Relaxed crystal structures

BaHf4N6 (C2/m), relaxed in r2SCAN:
{"group": "C2/m", "cell": {"a": 19.153, "b": 3.279, "c": 5.569, "beta": 108.26}, "sites": [["Ba", "2a", 0, 0, 0], ["Hf", "4i", 0.1696, 0, 0.8298], ["Hf", "4i", 0.6742, 0, 0.3393], ["N", "4i", 0.1213, 0, 0.4374], ["N", "4i", 0.6168, 0, 0.9473], ["N", "4i", 0.2517, 0, 0.2468]]}

BaHf4N6 (P21/m), relaxed in r2SCAN:
{"group": "P2_1/m", "cell": {"a": 5.605, "b": 6.471, "c": 9.846, "beta": 111.09}, "sites": [["Ba", "2e", 0.287, 0.25, -0.0026], ["Hf", "2e", 0.578, 0.25, 0.3558], ["Hf", "2e", 0.5602, 0.75, 0.3374], ["Hf", "4f", 1.0674, 0.0034, 0.3433], ["N", "2e", 0.1788, 0.25, 0.245], ["N", "2e", 0.1613, 0.75, 0.2387], ["N", "4f", 0.6664, 0.0008, 0.2372], ["N", "2e", 0.9999, 0.25, 0.4999], ["N", "2d", 0.5, 0, 0.5]]}

ThHf2N4 (Pnma), relaxed in r2SCAN:
{"group": "Pnma", "cell": {"a": 9.836, "b": 3.283, "c": 11.462}, "sites": [["Th", "4c", 0.7551, 0.25, 0.6509], ["Hf", "4c", 0.4231, 0.25, 0.1109], ["Hf", "4c", 0.4254, 0.25, 0.6085], ["N", "4c", 0.2082, 0.25, 0.1729], ["N", "4c", 0.1258, 0.25, 0.4686], ["N", "4c", 0.5251, 0.25, 0.784], ["N", "4c", 0.4206, 0.25, 0.4227]]}

CaHf4N6 (C2/m), relaxed in r2SCAN:
{"group": "C2/m", "cell": {"a": 17.666, "b": 3.246, "c": 5.579, "beta": 109.47}, "sites": [["Ca", "2a", 0, 0, 0], ["Hf", "4i", 0.1612, 0, 0.8163], ["Hf", "4i", 0.6678, 0, 0.3299], ["N", "4i", 0.11, 0, 0.423], ["N", "4i", 0.6028, 0, 0.9373], ["N", "4i", 0.253, 0, 0.2461]]}
